Relaxed structures: R-3m PdCoO2(0001) on R-3 ScCl3(0001)

16 cells of PdCoO2(0001) on 3 of ScCl3(0001), with [11-20] along [10-10]; the film is strained by −2.4% and −2.4% in the plane and +1.2% along its normal. The learned potential PET-MAD placed the film on the substrate, for up to three pairs of terminations. DFT then relaxed up to 6 Å on each side of the interface, with the rest of the substrate held and the rest of the film rigid, and the same atoms of each slab alone.

The interface (72 Cl, 32 Co, 64 O, 32 Pd and 24 Sc atoms), relaxed in r2SCAN+rVV10:
224
Lattice="0 10.9953 0 -9.5222 -5.4976 0 0 0 46.08" pbc="T T F"
Cl -8.39 -3.798 6.715
Cl -5.442 -1.831 6.716
Cl -8.389 0.133 6.715
Cl -2.041 0.133 6.715
Cl -5.216 1.699 6.715
Cl -8.616 3.667 6.716
Cl -2.268 3.666 6.716
Cl -5.215 5.631 6.715
Cl -2.042 7.197 6.715
Sc -6.352 -3.663 8.133
Sc -6.351 0.001 8.133
Sc -0.003 0.001 8.133
Sc -3.178 1.834 8.133
Sc -3.177 5.499 8.133
Sc -0.004 7.332 8.133
Cl -7.266 -1.836 9.545
Cl -4.305 0.128 9.544
Cl -7.483 1.708 9.547
Cl -1.135 1.708 9.547
Cl -4.091 3.662 9.545
Cl -7.479 5.625 9.544
Cl -1.131 5.625 9.544
Cl -4.309 7.205 9.547
Cl -0.917 9.159 9.545
Cl -8.602 -3.663 12.615
Cl -5.22 -1.714 12.615
Cl -8.397 -0.12 12.615
Cl -2.049 -0.12 12.615
Cl -5.428 1.835 12.615
Cl -8.394 3.783 12.615
Cl -2.046 3.783 12.615
Cl -5.223 5.378 12.615
Cl -2.254 7.332 12.615
Sc -3.174 -1.832 14.029
Sc -6.348 0 14.028
Sc 0 0 14.028
Sc -6.348 3.665 14.029
Sc 0 3.665 14.029
Sc -3.174 5.498 14.028
Cl -7.473 -1.712 15.443
Cl -4.303 -0.118 15.443
Cl -7.269 1.831 15.443
Cl -0.92 1.831 15.443
Cl -4.299 3.785 15.443
Cl -7.477 5.379 15.443
Cl -1.129 5.379 15.443
Cl -4.094 7.328 15.443
Cl -1.125 9.283 15.443
Cl -8.394 -3.547 18.484
Cl -5.223 -1.953 18.484
Cl -8.602 0.002 18.484
Cl -2.254 0.002 18.484
Cl -5.22 1.951 18.484
Cl -8.397 3.545 18.484
Cl -2.049 3.545 18.484
Cl -5.428 5.5 18.484
Cl -2.046 7.448 18.484
Sc -6.348 -3.665 19.899
Sc -3.174 -1.832 19.898
Sc -3.174 1.833 19.899
Sc -6.348 3.665 19.898
Sc 0 3.665 19.898
Sc 0 7.33 19.899
Cl -7.477 -1.951 21.312
Cl -4.094 -0.002 21.312
Cl -7.473 1.953 21.312
Cl -1.125 1.953 21.312
Cl -4.303 3.547 21.312
Cl -7.269 5.496 21.312
Cl -0.92 5.496 21.312
Cl -4.299 7.45 21.312
Cl -1.129 9.044 21.312
Cl -5.39 -1.802 24.178
Cl -8.361 0.124 24.151
Cl -2.027 7.229 24.225
Cl -5.213 5.57 24.291
Cl -8.466 -3.873 24.43
Cl -2.289 3.558 24.533
Cl -5.042 1.827 24.741
Cl -8.579 3.841 24.754
Cl -2.052 0.083 25.144
Sc -6.402 -3.63 25.502
Sc -6.335 0.007 25.548
Sc -9.485 1.795 25.563
Sc -3.111 5.488 25.603
Sc -3.134 1.72 26.688
Sc -0.109 10.906 26.692
Cl -7.399 -1.789 27.006
Cl -0.961 5.477 27.031
Cl -4.298 7.362 27.025
Cl -7.482 1.633 27.133
Cl -0.699 2.342 27.137
Cl -4.557 -0.323 27.225
Cl -4.137 3.985 27.314
Cl -7.189 5.74 27.257
Cl -1.157 8.652 27.254
Pd -0.483 -0.156 29.191
Pd -2.865 1.202 29.173
Pd -7.591 -1.626 29.407
Pd -2.863 -1.549 29.421
Pd -7.655 1.178 29.439
Pd -5.287 2.491 29.416
Pd -0.531 2.517 29.421
Pd -7.669 3.881 29.428
Pd -0.565 5.313 29.412
Pd -2.904 6.657 29.434
Pd -5.197 7.978 29.424
Pd -5.168 -0.228 29.451
Pd -2.984 3.907 29.452
Pd -5.274 5.228 29.469
Pd -7.586 6.571 29.452
Pd -0.579 8.127 29.452
O -7.646 -1.59 31.431
O -0.508 2.527 31.447
O -0.503 5.28 31.439
O -7.654 -4.336 31.47
O -5.265 -2.963 31.467
O -2.881 -1.58 31.494
O -5.265 -0.208 31.465
O -0.505 -0.215 31.483
O -7.647 1.157 31.454
O -2.886 1.159 31.479
O -5.266 2.531 31.503
O -7.647 3.908 31.503
O -2.877 3.9 31.48
O -5.268 5.281 31.512
O -2.884 6.657 31.49
O -0.496 8.036 31.469
Co -6.856 -2.958 32.448
Co -9.233 -1.593 32.436
Co -6.855 -0.217 32.446
Co -9.232 1.156 32.449
Co -9.242 -4.343 32.458
Co -4.471 -1.585 32.46
Co -2.088 -0.207 32.468
Co -4.463 1.157 32.468
Co -6.855 2.528 32.468
Co -2.09 2.523 32.459
Co -9.239 3.916 32.469
Co -4.471 3.904 32.475
Co -6.856 5.284 32.474
Co -2.084 5.282 32.457
Co -4.471 6.661 32.47
Co -2.088 8.035 32.465
O -8.44 -2.953 33.442
O -6.066 -1.587 33.443
O -8.441 -0.221 33.437
O -1.284 3.909 33.444
O -1.29 6.654 33.448
O -3.682 -0.218 33.457
O -6.066 1.147 33.452
O -1.295 1.163 33.456
O -8.446 2.523 33.453
O -3.67 2.529 33.457
O -6.062 3.905 33.46
O -8.447 5.288 33.457
O -3.668 5.285 33.457
O -6.064 6.67 33.454
O -3.676 8.039 33.453
O -1.297 9.404 33.459
Pd -8.439 -2.964 35.453
Pd -6.058 -1.59 35.453
Pd -8.439 -0.215 35.453
Pd -3.678 -0.215 35.453
Pd -6.058 1.159 35.453
Pd -1.297 1.159 35.453
Pd -8.439 2.534 35.453
Pd -3.678 2.534 35.453
Pd -6.058 3.908 35.453
Pd -1.297 3.908 35.453
Pd -8.439 5.282 35.453
Pd -3.678 5.282 35.453
Pd -6.058 6.657 35.453
Pd -1.297 6.657 35.453
Pd -3.678 8.031 35.453
Pd -1.297 9.405 35.453
O -8.438 -2.963 37.416
O -6.057 -1.589 37.416
O -8.438 -0.214 37.416
O -3.677 -0.214 37.416
O -6.057 1.16 37.416
O -1.296 1.16 37.416
O -8.438 2.534 37.416
O -3.677 2.535 37.416
O -6.057 3.909 37.416
O -1.296 3.909 37.416
O -8.438 5.283 37.416
O -3.677 5.283 37.416
O -6.057 6.658 37.416
O -1.296 6.658 37.416
O -3.677 8.032 37.416
O -1.296 9.406 37.416
Co -7.645 -4.339 38.432
Co -5.265 -2.964 38.432
Co -7.645 -1.59 38.432
Co -2.884 -1.59 38.432
Co -5.265 -0.215 38.432
Co -0.504 -0.215 38.432
Co -7.645 1.159 38.432
Co -2.884 1.159 38.432
Co -5.265 2.533 38.432
Co -0.504 2.533 38.432
Co -7.645 3.908 38.432
Co -2.884 3.908 38.432
Co -5.265 5.282 38.432
Co -0.504 5.282 38.432
Co -2.884 6.657 38.432
Co -0.504 8.031 38.432
O -9.233 -4.339 39.328
O -6.853 -2.965 39.328
O -9.233 -1.59 39.328
O -4.472 -1.59 39.328
O -6.853 -0.216 39.328
O -2.091 -0.216 39.328
O -9.233 1.159 39.328
O -4.472 1.159 39.328
O -6.853 2.533 39.328
O -2.091 2.533 39.328
O -9.233 3.908 39.328
O -4.472 3.908 39.328
O -6.853 5.282 39.328
O -2.091 5.282 39.328
O -4.472 6.656 39.328
O -2.091 8.031 39.328

The strained slab of R-3m PdCoO2(0001) alone (32 Co, 64 O and 32 Pd atoms), relaxed in r2SCAN+rVV10:
128
Lattice="0 10.9953 0 -9.5222 -5.4976 0 0 0 23.04" pbc="T T F"
Pd -7.643 -4.335 6.543
Pd -5.263 -2.961 6.543
Pd -7.643 -1.586 6.543
Pd -2.882 -1.586 6.543
Pd -5.263 -0.212 6.543
Pd -0.501 -0.212 6.543
Pd -7.643 1.163 6.543
Pd -2.882 1.163 6.544
Pd -5.263 2.537 6.543
Pd -0.501 2.537 6.543
Pd -7.643 3.912 6.543
Pd -2.882 3.912 6.544
Pd -5.263 5.286 6.543
Pd -0.501 5.286 6.543
Pd -2.882 6.66 6.544
Pd -0.501 8.035 6.544
O -7.648 -4.341 8.617
O -5.267 -2.966 8.617
O -7.648 -1.592 8.617
O -2.887 -1.592 8.617
O -5.267 -0.217 8.617
O -0.506 -0.217 8.617
O -7.648 1.157 8.617
O -2.887 1.157 8.617
O -5.268 2.531 8.617
O -0.506 2.531 8.617
O -7.648 3.906 8.617
O -2.887 3.906 8.617
O -5.268 5.28 8.617
O -0.506 5.28 8.617
O -2.887 6.655 8.617
O -0.506 8.029 8.617
Co -9.235 -4.341 9.602
Co -6.855 -2.967 9.602
Co -9.235 -1.592 9.603
Co -4.474 -1.592 9.603
Co -6.855 -0.218 9.602
Co -2.094 -0.218 9.602
Co -9.235 1.157 9.602
Co -4.474 1.157 9.603
Co -6.855 2.531 9.602
Co -2.094 2.531 9.602
Co -9.235 3.905 9.602
Co -4.474 3.905 9.602
Co -6.855 5.28 9.603
Co -2.094 5.28 9.602
Co -4.474 6.654 9.602
Co -2.094 8.029 9.602
O -8.441 -2.966 10.595
O -6.061 -1.592 10.595
O -8.441 -0.218 10.595
O -3.68 -0.217 10.595
O -6.061 1.157 10.595
O -1.3 1.157 10.595
O -8.442 2.531 10.595
O -3.68 2.531 10.595
O -6.061 3.906 10.595
O -1.3 3.906 10.595
O -8.442 5.28 10.595
O -3.68 5.28 10.595
O -6.061 6.654 10.595
O -1.3 6.655 10.595
O -3.68 8.029 10.595
O -1.3 9.403 10.595
Pd -8.442 -2.967 12.599
Pd -6.061 -1.593 12.599
Pd -8.442 -0.218 12.599
Pd -3.681 -0.218 12.599
Pd -6.061 1.156 12.599
Pd -1.3 1.156 12.599
Pd -8.442 2.53 12.599
Pd -3.681 2.53 12.599
Pd -6.061 3.905 12.599
Pd -1.3 3.905 12.599
Pd -8.442 5.279 12.599
Pd -3.681 5.279 12.599
Pd -6.061 6.654 12.599
Pd -1.3 6.654 12.599
Pd -3.681 8.028 12.599
Pd -1.3 9.402 12.599
O -8.441 -2.966 14.562
O -6.06 -1.592 14.562
O -8.441 -0.217 14.562
O -3.679 -0.217 14.562
O -6.06 1.157 14.562
O -1.299 1.157 14.562
O -8.441 2.531 14.562
O -3.679 2.531 14.562
O -6.06 3.906 14.562
O -1.299 3.906 14.562
O -8.441 5.28 14.562
O -3.679 5.28 14.562
O -6.06 6.655 14.562
O -1.299 6.655 14.562
O -3.679 8.029 14.562
O -1.299 9.403 14.562
Co -7.648 -4.342 15.578
Co -5.268 -2.967 15.578
Co -7.648 -1.593 15.578
Co -2.887 -1.593 15.578
Co -5.268 -0.219 15.578
Co -0.507 -0.219 15.578
Co -7.648 1.156 15.578
Co -2.887 1.156 15.578
Co -5.268 2.53 15.578
Co -0.507 2.53 15.578
Co -7.648 3.905 15.578
Co -2.887 3.905 15.578
Co -5.268 5.279 15.578
Co -0.507 5.279 15.578
Co -2.887 6.654 15.578
Co -0.507 8.028 15.578
O -9.236 -4.342 16.474
O -6.856 -2.968 16.474
O -9.236 -1.593 16.474
O -4.475 -1.593 16.474
O -6.856 -0.219 16.474
O -2.094 -0.219 16.474
O -9.236 1.156 16.474
O -4.475 1.156 16.474
O -6.856 2.53 16.474
O -2.094 2.53 16.474
O -9.236 3.904 16.474
O -4.475 3.904 16.474
O -6.856 5.279 16.474
O -2.094 5.279 16.474
O -4.475 6.653 16.474
O -2.094 8.028 16.474

The interface (72 Cl, 32 Co, 64 O, 32 Pd and 24 Sc atoms), relaxed in r2SCAN+rVV10:
224
Lattice="0 10.9953 0 -9.5222 -5.4976 0 0 0 48" pbc="T T F"
Cl -8.39 -3.798 7.278
Cl -5.442 -1.831 7.279
Cl -8.389 0.133 7.278
Cl -2.041 0.133 7.278
Cl -5.216 1.699 7.278
Cl -8.616 3.667 7.279
Cl -2.268 3.666 7.279
Cl -5.215 5.631 7.278
Cl -2.042 7.197 7.278
Sc -6.352 -3.663 8.697
Sc -6.351 0.001 8.696
Sc -0.003 0.001 8.696
Sc -3.178 1.834 8.697
Sc -3.177 5.499 8.696
Sc -0.004 7.332 8.697
Cl -7.266 -1.836 10.108
Cl -4.305 0.128 10.107
Cl -7.483 1.708 10.11
Cl -1.135 1.708 10.11
Cl -4.091 3.662 10.108
Cl -7.479 5.625 10.107
Cl -1.131 5.625 10.107
Cl -4.309 7.205 10.11
Cl -0.917 9.159 10.108
Cl -8.602 -3.663 13.178
Cl -5.22 -1.714 13.178
Cl -8.397 -0.12 13.178
Cl -2.049 -0.12 13.178
Cl -5.428 1.835 13.178
Cl -8.394 3.783 13.178
Cl -2.046 3.783 13.178
Cl -5.223 5.378 13.178
Cl -2.254 7.332 13.178
Sc -3.174 -1.832 14.592
Sc -6.348 0 14.591
Sc 0 0 14.591
Sc -6.348 3.665 14.592
Sc 0 3.665 14.592
Sc -3.174 5.498 14.591
Cl -7.473 -1.712 16.006
Cl -4.303 -0.118 16.006
Cl -7.269 1.831 16.006
Cl -0.92 1.831 16.006
Cl -4.299 3.785 16.006
Cl -7.477 5.379 16.006
Cl -1.129 5.379 16.006
Cl -4.094 7.328 16.006
Cl -1.125 9.283 16.006
Cl -8.394 -3.547 19.047
Cl -5.223 -1.953 19.047
Cl -8.602 0.002 19.047
Cl -2.254 0.002 19.047
Cl -5.22 1.951 19.047
Cl -8.397 3.545 19.047
Cl -2.049 3.545 19.047
Cl -5.428 5.5 19.047
Cl -2.046 7.448 19.047
Sc -6.348 -3.665 20.462
Sc -3.174 -1.832 20.461
Sc -3.174 1.833 20.462
Sc -6.348 3.665 20.461
Sc 0 3.665 20.461
Sc 0 7.33 20.462
Cl -7.477 -1.951 21.875
Cl -4.094 -0.002 21.875
Cl -7.473 1.953 21.875
Cl -1.125 1.953 21.875
Cl -4.303 3.547 21.875
Cl -7.269 5.496 21.875
Cl -0.92 5.496 21.875
Cl -4.299 7.45 21.875
Cl -1.129 9.044 21.875
Cl -8.393 -3.776 24.994
Cl -5.435 -1.824 24.989
Cl -8.386 0.138 24.985
Cl -2.038 0.141 24.988
Cl -5.209 1.707 24.98
Cl -8.614 3.685 24.98
Cl -2.265 3.676 24.987
Cl -5.221 5.638 24.984
Cl -2.047 7.216 24.982
Sc -9.521 -5.483 26.41
Sc -6.349 -3.655 26.41
Sc -6.341 0.01 26.404
Sc -9.521 1.849 26.392
Sc -3.174 1.842 26.408
Sc -3.18 5.509 26.398
Cl -7.251 -1.819 27.824
Cl -4.302 0.138 27.824
Cl -7.467 1.736 27.796
Cl -1.135 1.715 27.827
Cl -4.101 3.675 27.808
Cl -7.477 5.632 27.823
Cl -1.13 5.635 27.799
Cl -4.308 7.212 27.82
Cl -0.914 9.176 27.812
O -8.033 -4.045 30.746
O -5.652 -2.674 30.743
O -3.269 -1.3 30.741
O -5.656 0.076 30.745
O -0.889 0.075 30.743
O -3.27 1.453 30.74
O -5.653 2.824 30.74
O -8.034 4.198 30.742
O -5.651 5.575 30.739
O -8.035 -1.296 30.757
O -8.036 1.449 30.763
O -0.89 2.829 30.752
O -3.267 4.203 30.755
O -0.889 5.574 30.77
O -3.267 6.946 30.752
O -0.889 8.318 30.758
Co -7.238 -2.673 31.658
Co -4.858 -1.299 31.652
Co -7.238 0.075 31.663
Co -2.478 0.076 31.652
Co -0.098 1.449 31.656
Co -4.858 1.451 31.652
Co -7.237 2.826 31.657
Co -2.478 2.824 31.658
Co -4.86 4.199 31.654
Co -0.097 4.197 31.668
Co -7.239 5.574 31.653
Co -2.478 5.574 31.667
Co -4.859 6.947 31.655
Co -0.097 6.949 31.67
Co -2.479 8.323 31.66
Co -0.096 9.697 31.658
O -8.825 -2.677 32.68
O -6.442 -1.3 32.678
O -8.824 0.075 32.687
O -4.064 0.076 32.673
O -1.685 1.449 32.676
O -6.442 1.452 32.678
O -8.824 2.828 32.682
O -4.067 2.824 32.675
O -6.445 4.2 32.675
O -1.686 4.196 32.684
O -8.825 5.574 32.675
O -4.069 5.573 32.679
O -6.445 6.947 32.675
O -1.686 6.95 32.686
O -4.067 8.324 32.676
O -1.685 9.7 32.677
Pd -8.827 -2.676 34.66
Pd -6.446 -1.301 34.659
Pd -8.826 0.073 34.663
Pd -4.066 0.074 34.656
Pd -6.446 1.449 34.659
Pd -1.686 1.447 34.658
Pd -8.827 2.824 34.661
Pd -4.066 2.822 34.657
Pd -6.446 4.197 34.657
Pd -1.686 4.196 34.661
Pd -8.827 5.571 34.657
Pd -4.067 5.571 34.659
Pd -6.446 6.945 34.657
Pd -1.686 6.946 34.663
Pd -4.066 8.321 34.658
Pd -1.686 9.695 34.658
O -8.829 -2.677 36.662
O -6.448 -1.303 36.662
O -8.829 0.071 36.662
O -4.068 0.071 36.662
O -6.448 1.446 36.662
O -1.687 1.446 36.662
O -8.829 2.82 36.662
O -4.068 2.82 36.662
O -6.448 4.195 36.662
O -1.687 4.195 36.662
O -8.829 5.569 36.662
O -4.068 5.569 36.662
O -6.448 6.944 36.662
O -1.687 6.944 36.662
O -4.068 8.318 36.662
O -1.687 9.692 36.662
Co -8.037 -4.052 37.65
Co -5.656 -2.677 37.65
Co -8.037 -1.303 37.65
Co -3.276 -1.303 37.65
Co -5.656 0.071 37.65
Co -0.895 0.071 37.65
Co -8.037 1.446 37.65
Co -3.276 1.446 37.65
Co -5.656 2.82 37.65
Co -0.895 2.82 37.65
Co -8.037 4.195 37.65
Co -3.276 4.195 37.65
Co -5.656 5.569 37.65
Co -0.895 5.569 37.65
Co -3.276 6.943 37.65
Co -0.895 8.318 37.65
O -7.242 -2.676 38.616
O -4.862 -1.302 38.616
O -7.242 0.072 38.616
O -2.481 0.072 38.616
O -4.862 1.447 38.616
O -0.1 1.447 38.616
O -7.242 2.821 38.616
O -2.481 2.821 38.616
O -4.862 4.196 38.616
O -0.1 4.196 38.616
O -7.242 5.57 38.616
O -2.481 5.57 38.616
O -4.862 6.944 38.616
O -0.1 6.944 38.616
O -2.481 8.319 38.616
O -0.1 9.693 38.616
Pd -7.232 -2.667 40.702
Pd -4.851 -1.293 40.702
Pd -7.232 0.082 40.702
Pd -2.471 0.082 40.702
Pd -4.851 1.456 40.702
Pd -0.09 1.456 40.702
Pd -7.232 2.831 40.702
Pd -2.471 2.831 40.702
Pd -4.851 4.205 40.702
Pd -0.09 4.205 40.702
Pd -7.232 5.579 40.702
Pd -2.471 5.579 40.702
Pd -4.851 6.954 40.702
Pd -0.09 6.954 40.702
Pd -2.471 8.328 40.702
Pd -0.09 9.703 40.702

The strained slab of R-3m PdCoO2(0001) alone (32 Co, 64 O and 32 Pd atoms), relaxed in r2SCAN+rVV10:
128
Lattice="0 10.9953 0 -9.5222 -5.4976 0 0 0 23.04" pbc="T T F"
O -8.033 -4.046 6.525
O -5.652 -2.672 6.525
O -8.033 -1.297 6.525
O -3.272 -1.297 6.525
O -5.652 0.077 6.525
O -0.891 0.077 6.525
O -8.033 1.451 6.525
O -3.271 1.451 6.525
O -5.652 2.826 6.525
O -0.891 2.826 6.525
O -8.033 4.2 6.525
O -3.272 4.2 6.525
O -5.652 5.575 6.525
O -0.891 5.575 6.525
O -3.272 6.949 6.525
O -0.891 8.323 6.525
Co -7.239 -2.672 7.431
Co -4.859 -1.298 7.431
Co -7.239 0.077 7.431
Co -2.478 0.077 7.431
Co -4.859 1.451 7.431
Co -0.098 1.451 7.431
Co -7.239 2.826 7.431
Co -2.478 2.826 7.431
Co -4.859 4.2 7.431
Co -0.098 4.2 7.431
Co -7.239 5.574 7.431
Co -2.478 5.574 7.431
Co -4.859 6.949 7.431
Co -0.098 6.949 7.431
Co -2.478 8.323 7.431
Co -0.098 9.698 7.431
O -8.826 -2.672 8.451
O -6.446 -1.298 8.451
O -8.827 0.077 8.451
O -4.066 0.077 8.451
O -6.446 1.451 8.451
O -1.685 1.451 8.451
O -8.827 2.826 8.451
O -4.065 2.825 8.451
O -6.446 4.2 8.451
O -1.685 4.2 8.451
O -8.826 5.574 8.451
O -4.066 5.574 8.451
O -6.446 6.949 8.451
O -1.685 6.949 8.451
O -4.065 8.323 8.451
O -1.685 9.697 8.451
Pd -8.828 -2.674 10.431
Pd -6.448 -1.299 10.431
Pd -8.828 0.075 10.431
Pd -4.067 0.075 10.431
Pd -6.448 1.449 10.431
Pd -1.687 1.449 10.431
Pd -8.828 2.824 10.431
Pd -4.067 2.824 10.431
Pd -6.448 4.198 10.431
Pd -1.687 4.198 10.431
Pd -8.828 5.573 10.431
Pd -4.067 5.572 10.431
Pd -6.448 6.947 10.431
Pd -1.687 6.947 10.431
Pd -4.067 8.321 10.431
Pd -1.687 9.696 10.431
O -8.83 -2.676 12.434
O -6.449 -1.301 12.434
O -8.83 0.073 12.434
O -4.069 0.073 12.434
O -6.449 1.447 12.434
O -1.688 1.447 12.434
O -8.83 2.822 12.434
O -4.069 2.822 12.434
O -6.449 4.196 12.434
O -1.688 4.196 12.434
O -8.83 5.571 12.434
O -4.069 5.571 12.434
O -6.449 6.945 12.434
O -1.688 6.945 12.434
O -4.069 8.319 12.434
O -1.688 9.694 12.434
Co -8.038 -4.05 13.422
Co -5.657 -2.676 13.422
Co -8.038 -1.301 13.422
Co -3.276 -1.302 13.422
Co -5.657 0.073 13.422
Co -0.896 0.073 13.422
Co -8.038 1.447 13.422
Co -3.276 1.447 13.422
Co -5.657 2.822 13.422
Co -0.896 2.822 13.422
Co -8.038 4.196 13.422
Co -3.276 4.196 13.422
Co -5.657 5.571 13.422
Co -0.896 5.57 13.422
Co -3.276 6.945 13.422
Co -0.896 8.319 13.422
O -7.243 -2.675 14.388
O -4.862 -1.3 14.388
O -7.243 0.074 14.388
O -2.482 0.074 14.388
O -4.862 1.448 14.388
O -0.101 1.448 14.388
O -7.243 2.823 14.388
O -2.482 2.823 14.388
O -4.862 4.197 14.388
O -0.101 4.197 14.388
O -7.243 5.572 14.388
O -2.482 5.572 14.388
O -4.862 6.946 14.388
O -0.101 6.946 14.388
O -2.482 8.32 14.388
O -0.101 9.695 14.388
Pd -7.233 -2.665 16.475
Pd -4.852 -1.291 16.475
Pd -7.233 0.083 16.475
Pd -2.472 0.083 16.475
Pd -4.852 1.458 16.475
Pd -0.091 1.458 16.475
Pd -7.233 2.832 16.475
Pd -2.472 2.832 16.475
Pd -4.852 4.207 16.475
Pd -0.091 4.207 16.475
Pd -7.233 5.581 16.475
Pd -2.472 5.581 16.475
Pd -4.852 6.955 16.475
Pd -0.091 6.955 16.475
Pd -2.472 8.33 16.475
Pd -0.091 9.704 16.475
